Relaxed point defects in Ga2SeTe (R3m)

Each is one defect in a periodic cell, named by the atoms that it adds and removes. Nearby atoms may have rearranged, and its site needn't be the most stable one. Unless it was free, the lattice is the bulk crystal's, which may come from another functional.

One interstitial H atom (Ga24HSe12Te12, charge +1), loosely relaxed in r2SCAN+rVV10:
49
Lattice="-7.8426 2.264 -8.2103 -1.9606 -7.9238 -8.2103 -9.8032 1.132 8.2103" pbc="T T T"
H -9.823 -5.628 -15.24
Ga -9.8 -5.651 -13.573
Se -11.807 -4.509 -12.836
Se -7.796 -4.496 -12.847
Te -4.028 -6.744 -9.602
Te -7.859 -0.11 -9.584
Te -13.719 -3.4 -9.5
Te -9.816 -3.407 -9.505
Te -5.88 -3.393 -9.48
Ga -15.669 -4.554 -8.191
Ga -11.765 -4.543 -8.179
Ga -7.848 -4.531 -8.182
Ga -3.907 -4.528 -8.185
Ga -13.732 -1.134 -8.19
Ga -9.84 -1.144 -8.188
Ga -15.66 -4.547 -5.765
Ga -11.758 -4.527 -5.755
Ga -7.84 -4.522 -5.761
Ga -3.907 -4.507 -5.761
Ga -13.732 -1.128 -5.766
Ga -9.843 -1.14 -5.763
Ga -5.853 -1.128 -5.761
Se -7.834 -6.79 -4.674
Se -13.726 -3.39 -4.677
Se -9.8 -3.386 -4.666
Se -5.871 -3.386 -4.676
Se -1.959 -3.386 -4.665
Se -15.686 0.003 -4.668
Se -11.775 -0.005 -4.654
Se -3.915 0 -4.663
Se -7.851 -0.037 -4.642
Te -9.702 -5.603 -1.38
Te -11.774 -2.269 -1.316
Te -7.847 -2.251 -1.295
Te -3.935 -2.273 -1.319
Te -13.732 1.129 -1.32
Te -9.816 1.127 -1.298
Te -5.894 1.13 -1.287
Ga -9.812 -3.373 0.018
Ga -15.667 0.008 0.026
Ga -11.773 -0.008 0.016
Ga -7.854 0.004 0.032
Ga -3.935 -0.029 0.02
Ga -9.807 -3.358 2.444
Ga -11.753 0.008 2.446
Ga -3.941 -0.027 2.448
Ga -7.842 0.005 2.456
Se -9.801 1.136 3.551
Ga -9.804 1.136 7.715

One interstitial H atom (Ga24HSe12Te12, charge -1), loosely relaxed in r2SCAN+rVV10:
49
Lattice="-7.8426 2.264 -8.2103 -1.9606 -7.9238 -8.2103 -9.8032 1.132 8.2103" pbc="T T T"
Ga -9.85 -5.747 -13.944
Se -11.775 -4.569 -12.857
Se -7.85 -4.558 -12.907
Te -7.943 0.067 -9.56
Te -3.956 -6.753 -9.524
Te -13.745 -3.396 -9.505
Te -9.828 -3.378 -9.515
Te -5.911 -3.377 -9.546
Ga -6.004 -1.059 -8.27
Ga -2.016 -7.884 -8.164
Ga -15.703 -4.547 -8.198
Ga -11.774 -4.539 -8.195
Ga -7.852 -4.512 -8.213
Ga -9.852 -1.113 -8.179
Ga -3.966 -4.477 -8.149
Ga -5.226 -1.509 -6.065
Ga -15.68 -4.544 -5.771
Ga -11.741 -4.517 -5.768
Ga -7.837 -4.507 -5.784
Ga -13.733 -1.117 -5.777
Ga -3.919 -4.57 -5.733
Ga -9.757 -1.053 -5.749
Se -7.839 -6.775 -4.701
Se -13.72 -3.383 -4.699
Se -9.793 -3.362 -4.703
Se -5.868 -3.449 -4.657
Se -1.939 -3.425 -4.667
Se -15.693 0.001 -4.682
Se -11.799 0.007 -4.692
Se -7.872 0.009 -4.69
Se -3.848 0.007 -4.654
Te -9.829 -5.665 -1.29
Te -11.786 -2.26 -1.266
Te -7.87 -2.261 -1.317
Te -3.966 -2.25 -1.317
Te -13.736 1.135 -1.33
Te -9.825 1.132 -1.308
Te -5.912 1.139 -1.31
Ga -9.811 -3.401 0.025
Ga -5.912 -3.389 0.01
Ga -7.865 0.001 0.01
Ga -3.935 0.016 0.009
Ga -11.795 0.004 0.053
H -13.741 -1.135 1.493
Ga -7.834 0.009 2.438
Ga -3.914 0.003 2.441
Ga -9.801 -3.427 2.452
Ga -11.725 -0.008 2.47
Se -9.738 1.158 3.553

One interstitial H atom (Ga24HSe12Te12, atomic moments summing to 0.7 μB), loosely relaxed in r2SCAN+rVV10:
49
Lattice="-7.8426 2.264 -8.2103 -1.9606 -7.9238 -8.2103 -9.8032 1.132 8.2103" pbc="T T T"
H -9.805 -5.64 -15.242
Ga -9.807 -5.65 -13.522
Se -11.897 -4.452 -12.724
Se -7.711 -4.431 -12.739
Te -4.034 -6.742 -9.685
Te -7.851 -0.123 -9.682
Te -13.729 -3.401 -9.481
Te -9.815 -3.401 -9.498
Te -5.858 -3.393 -9.459
Ga -3.903 -4.581 -8.184
Ga -15.725 -4.509 -8.189
Ga -11.765 -4.547 -8.19
Ga -7.842 -4.528 -8.187
Ga -13.728 -1.132 -8.185
Ga -9.783 -1.117 -8.196
Ga -5.909 -1.109 -8.191
Ga -3.932 -4.564 -5.754
Ga -15.706 -4.504 -5.752
Ga -11.76 -4.534 -5.77
Ga -7.841 -4.525 -5.764
Ga -13.711 -1.118 -5.768
Ga -9.782 -1.127 -5.759
Ga -5.912 -1.129 -5.762
Se -7.854 -6.796 -4.694
Se -13.713 -3.39 -4.7
Se -9.811 -3.396 -4.69
Se -5.868 -3.389 -4.7
Se -1.968 -3.398 -4.703
Se -15.672 0.017 -4.687
Se -11.75 0.006 -4.677
Se -3.94 0.003 -4.699
Se -7.841 -0.142 -4.542
Te -9.707 -5.599 -1.483
Te -11.77 -2.277 -1.289
Te -7.847 -2.257 -1.284
Te -3.922 -2.264 -1.287
Te -13.742 1.146 -1.286
Te -9.818 1.121 -1.306
Te -5.887 1.124 -1.272
Ga -9.803 -3.428 0.01
Ga -11.778 -0.006 0.017
Ga -7.858 0.001 0.025
Ga -3.888 0.004 0.023
Ga -9.79 -3.4 2.449
Ga -11.773 0.004 2.44
Ga -7.851 0.006 2.444
Ga -3.905 0.016 2.461
Se -9.813 1.132 3.535
Ga -9.804 1.13 7.725
